Relaxed surfaces of CuRh4Ir3SnBi4Te3Se8 (R3)

Miller indices refer to the conventional cell with roughly a = 8.9 Å, c = 21.7 Å. A slab's termination, or an adsorbate's site, needn't be the most stable one. Unless it was free, the lattice is the bulk crystal's, which may come from another functional.

A (01-12) slab (8 Bi, 2 Cu, 6 Ir, 8 Rh, 16 Se, 2 Sn and 6 Te atoms), relaxed in r2SCAN+rVV10 with the first 24 atoms held:
48
Lattice="8.8698 0 0 0 8.9268 0 0 0 25.5259" pbc="T T F"
Te 2.209 5.582 10.318
Se 5.574 6.779 10.339
Bi 6.681 1.119 10.378
Se 1.231 2.229 10.425
Rh 0.171 0 11.064
Cu 4.567 4.463 11.091
Rh 0.088 4.383 11.22
Ir 4.415 8.847 11.223
Bi 7.799 6.697 11.945
Se 2.269 7.73 11.879
Te 3.389 2.173 11.97
Se 6.763 3.329 12.004
Bi 0.055 1.111 13.522
Se 1.132 4.463 13.544
Te 4.515 5.635 13.548
Se 5.558 0 13.55
Rh 2.225 6.666 14.213
Rh 2.306 2.341 14.326
Ir 6.604 2.255 14.29
Ir 6.684 6.751 14.402
Se 4.518 3.432 15.029
Se 0.055 7.746 15.032
Bi 3.355 0 15.123
Sn 7.804 4.463 15.113
Se 1.159 4.627 7.235
Bi 4.483 5.871 7.188
Se 5.596 0.13 7.303
Te 0.053 1.373 7.286
Rh 6.617 2.261 8.038
Ir 2.126 6.752 8.123
Rh 6.661 6.991 8.229
Ir 2.15 2.474 8.281
Se 4.436 3.432 8.524
Se 0.039 7.967 8.672
Sn 3.339 0.102 8.768
Bi 7.753 4.569 8.759
Te 6.771 1.18 16.699
Se 1.256 2.346 16.721
Bi 2.371 5.645 16.726
Se 5.779 6.755 16.806
Rh 4.761 4.476 17.168
Cu 0.294 8.834 17.236
Rh 4.572 0.019 17.419
Ir 0.08 4.44 17.415
Se 6.824 3.402 18.11
Se 2.448 7.98 18.186
Bi 3.569 2.365 18.277
Te 7.959 6.684 18.323

A (01-12) slab (8 Bi, 2 Cu, 6 Ir, 8 Rh, 16 Se, 2 Sn and 6 Te atoms), relaxed in r2SCAN+rVV10 with the first 24 atoms held:
48
Lattice="8.8698 0 0 0 8.9268 0 0 0 25.5566" pbc="T T F"
Bi 0.055 1.111 10.434
Se 5.558 0 10.462
Se 1.132 4.463 10.456
Te 4.515 5.635 10.459
Rh 2.225 6.666 11.124
Rh 2.306 2.341 11.238
Ir 6.604 2.255 11.202
Ir 6.684 6.751 11.314
Se 4.518 3.432 11.941
Se 0.055 7.746 11.944
Bi 3.355 0 12.035
Sn 7.804 4.463 12.025
Te 6.701 1.119 13.522
Se 1.197 2.315 13.543
Bi 2.303 5.582 13.582
Se 5.723 6.692 13.628
Cu 0.19 0 14.295
Rh 4.663 4.463 14.267
Ir 0.037 4.384 14.427
Rh 4.581 8.846 14.424
Bi 3.421 2.234 15.148
Se 6.761 3.266 15.083
Te 7.881 6.636 15.174
Se 2.385 7.792 15.208
Bi 6.669 0.946 7.236
Te 2.131 5.413 7.175
Se 5.488 6.69 7.298
Se 1.144 2.072 7.364
Rh 0.154 8.891 8.094
Cu 4.456 4.528 8.176
Rh 0.133 4.244 8.263
Ir 4.471 8.723 8.345
Se 2.25 7.633 8.664
Te 3.369 2.108 8.803
Se 6.74 3.248 8.843
Bi 7.784 6.626 8.801
Bi 4.526 5.521 16.785
Se 1.115 4.42 16.894
Se 5.639 8.891 16.87
Te 0.063 1.134 16.974
Rh 6.608 2.23 17.266
Ir 2.139 6.644 17.333
Rh 6.832 6.724 17.426
Ir 2.303 2.284 17.526
Sn 3.22 8.874 17.962
Se 4.486 3.187 18.216
Se 0.077 7.671 18.222
Bi 7.67 4.385 18.423

A (0001) slab (16 Bi, 4 Cu, 12 Ir, 16 Rh, 32 Se, 4 Sn and 12 Te atoms), relaxed in r2SCAN+rVV10 with the first 42 atoms held:
96
Lattice="8.9268 0 0 0 15.4617 0 0 0 28.8975" pbc="T T F"
Bi 0 0 11.816
Bi 4.463 7.731 11.816
Rh 0 5.154 12.049
Rh 4.463 12.885 12.049
Rh 2.341 1.259 12.207
Rh 6.666 1.398 12.207
Rh 4.383 5.074 12.207
Rh 6.804 8.989 12.207
Rh 2.203 9.129 12.207
Rh 8.846 12.805 12.207
Se 4.463 2.577 12.708
Se 0 10.308 12.708
Bi 1.111 3.221 13.571
Bi 6.697 5.158 13.571
Bi 1.119 7.083 13.571
Bi 5.574 10.951 13.571
Bi 2.234 12.889 13.571
Bi 5.582 14.814 13.571
Se 2.315 0.027 14.449
Se 7.746 1.992 14.449
Se 3.329 5.712 14.449
Se 6.779 7.758 14.449
Se 3.282 9.723 14.449
Se 7.792 13.443 14.449
Sn 4.463 2.577 15.408
Sn 0 10.308 15.408
Cu 0 0 15.705
Cu 4.463 7.731 15.705
Ir 6.751 3.806 15.906
Ir 2.255 3.944 15.906
Ir 8.847 7.712 15.906
Ir 2.288 11.537 15.906
Ir 6.718 11.675 15.906
Ir 4.384 15.443 15.906
Se 0 5.154 16.327
Se 4.463 12.885 16.327
Te 1.119 1.999 17.175
Te 5.635 5.762 17.175
Te 2.173 7.7 17.175
Te 5.582 9.73 17.175
Te 1.172 13.493 17.175
Te 6.636 15.431 17.175
Se 6.98 12.946 6.895
Se 3.225 15.252 7.133
Se 3.181 4.289 7.39
Se 8.704 0.335 7.58
Cu 3.113 1.991 7.866
Sn 8.529 6.102 7.977
Se 4.223 7.459 8.009
Sn 4.682 13.223 8.216
Ir 2.133 6.044 8.68
Cu 7.46 11.825 8.882
Ir 7.164 14.46 8.917
Ir 1.608 15.082 9.043
Ir 6.354 6.927 9.207
Te 6.503 9.618 9.617
Ir 8.224 1.404 9.682
Te 1.397 8.428 9.666
Ir 3.925 9.202 9.675
Te 5.638 0.906 9.818
Te 0.906 12.62 9.77
Te 1.788 2.209 9.931
Te 5.417 4.637 9.851
Se 7.612 3.444 10.849
Se 2.07 5.017 10.772
Se 3.404 14.853 10.829
Se 3.176 11.116 10.898
Se 6.627 12.94 10.852
Se 7.97 7.142 10.981
Se 3.262 0.665 18.033
Se 6.692 2.466 17.988
Se 3.403 4.547 18.001
Se 7.737 8.402 17.994
Se 7.875 12.279 18.024
Se 2.227 10.204 18.059
Bi 0.045 5.108 19.08
Bi 4.473 12.91 19.12
Rh 4.417 2.534 19.179
Rh 8.884 10.275 19.222
Rh 4.461 10.213 19.329
Rh 8.855 2.48 19.409
Rh 2.398 6.429 19.408
Rh 6.725 6.626 19.404
Rh 6.845 14.233 19.42
Rh 2.094 14.254 19.357
Se 0.069 0.02 19.977
Se 4.512 7.823 19.969
Bi 5.577 4.474 20.624
Bi 0.334 7.913 20.603
Bi 1.092 12.19 20.803
Bi 5.528 0.689 20.873
Bi 2.268 2.542 20.897
Bi 6.694 10.363 20.869
Se 7.507 2.584 21.536
Se 2.876 5.194 21.516
Se 7.412 12.984 21.491

A (11-20) slab (12 Bi, 3 Cu, 9 Ir, 12 Rh, 24 Se, 3 Sn and 9 Te atoms), relaxed in r2SCAN+rVV10 with the first 28 atoms held:
72
Lattice="8.8698 0 0 -0.1144 12.5836 0 0 0 28.0155" pbc="T T F"
Se 2.223 0.734 11.693
Se 4.437 3.887 11.71
Se 2.107 7.151 11.756
Se 4.352 10.176 11.859
Ir 0.077 0.079 12.811
Rh 8.781 6.367 12.81
Se 7.804 2.405 12.891
Bi 1.137 3.978 12.891
Cu 4.303 6.238 12.891
Se 7.738 8.691 12.891
Sn 1.066 10.26 12.891
Rh 4.207 12.503 12.891
Bi 4.437 2.377 14.002
Te 6.66 5.465 14.01
Bi 6.567 11.817 14.009
Te 4.355 8.694 14.062
Te 1.103 0.825 15.063
Ir 6.758 3.145 15.146
Bi 1.071 7.092 15.124
Rh 6.645 9.359 15.094
Se 3.147 11.863 15.119
Rh 2.186 3.181 15.231
Se 3.296 5.486 15.206
Ir 2.186 9.549 15.178
Se 6.599 0.859 16.219
Se 6.601 7.026 16.157
Se -0.055 10.179 16.173
Se -0.026 3.884 16.322
Se 6.536 6.11 7.339
Se 6.735 0.064 7.475
Bi 5.634 10.11 8.229
Se 3.397 2.217 8.369
Se 3.143 8.525 8.408
Ir 4.473 6.529 8.492
Rh 4.519 0.019 8.555
Sn 5.277 3.993 8.729
Rh 8.568 6.046 8.667
Cu 8.706 0.135 8.817
Te 0.026 2.714 9.257
Bi 8.74 8.69 9.255
Te 2.111 11.731 9.446
Bi 2.127 5.526 9.55
Rh 2.341 3.048 10.607
Ir 2.174 9.399 10.647
Bi 5.641 0.798 10.738
Ir 6.731 3.271 10.733
Te 5.481 7.203 10.676
Se 7.649 5.573 10.756
Rh 6.582 9.48 10.777
Se 7.701 11.748 10.826
Rh 4.369 0.144 17.265
Se 3.366 2.438 17.291
Sn 5.511 4.026 17.279
Rh 8.741 6.176 17.35
Ir 4.397 6.399 17.299
Se 3.305 8.711 17.286
Bi 5.482 10.341 17.286
Cu 8.644 12.508 17.353
Bi 0.025 8.626 18.485
Te 8.845 2.381 18.577
Te 2.152 11.988 18.703
Bi 2.196 5.654 18.771
Ir 2.457 9.562 19.323
Rh 2.369 3.037 19.361
Ir 6.575 3.283 19.511
Se 7.673 5.438 19.481
Rh 6.522 9.458 19.518
Se 7.603 11.637 19.513
Te 5.524 7.006 19.597
Bi 5.411 0.587 19.751
Se 4.433 3.323 20.511
Se 4.364 9.751 20.652

A (10-11) slab (8 Bi, 2 Cu, 6 Ir, 8 Rh, 16 Se, 2 Sn and 6 Te atoms), relaxed in r2SCAN+rVV10 with the first 21 atoms held:
48
Lattice="8.8698 0 0 -4.3777 7.7142 0 0 0 29.0014" pbc="T T F"
Se 4.518 5.12 11.657
Rh 2.306 3.915 12.14
Ir 6.604 3.837 12.19
Rh -4.207 7.615 12.162
Ir 0.037 7.699 12.319
Bi 0.055 2.548 12.678
Se 1.197 5.781 13.495
Se 5.558 1.928 13.601
Se -2.109 7.587 13.61
Bi 3.355 3.211 14.511
Te -2.168 5.072 14.458
Bi 3.421 7.043 14.491
Se 0.055 2.454 15.421
Rh 2.225 1.161 15.828
Cu 0.19 5.055 15.818
Ir 6.684 1.365 15.868
Rh 4.581 5.113 15.959
Te 4.515 0.022 16.284
Se -3.246 7.055 17.238
Se 5.723 3.218 17.255
Se 2.385 5.143 17.272
Bi 8.43 0.239 7.398
Se -0.096 7.168 7.769
Rh 2.159 6.406 8.615
Ir -2.298 6.724 8.619
Te 4.488 5.229 8.795
Cu 5.139 1.219 9.01
Rh 0.122 2.368 8.981
Se 6.796 2.681 9.924
Se 1.125 4.495 9.911
Se 1.224 0.633 10.06
Sn -1.052 5.786 10.832
Te 3.436 1.905 10.912
Bi 2.314 7.676 10.902
Bi 2.301 2.549 18.144
Sn 7.764 0.622 18.177
Te -0.989 4.465 18.205
Se 0.153 7.688 18.969
Rh -2.086 6.551 19.324
Rh 4.668 2.518 19.43
Ir 2.227 6.348 19.488
Ir 0.003 2.541 19.578
Bi 4.583 5.168 19.953
Se 1.267 0.653 20.734
Se 6.773 2.399 20.916
Se 1.265 4.311 20.997
Bi 3.198 2.386 21.655
Te 2.157 7.656 21.718
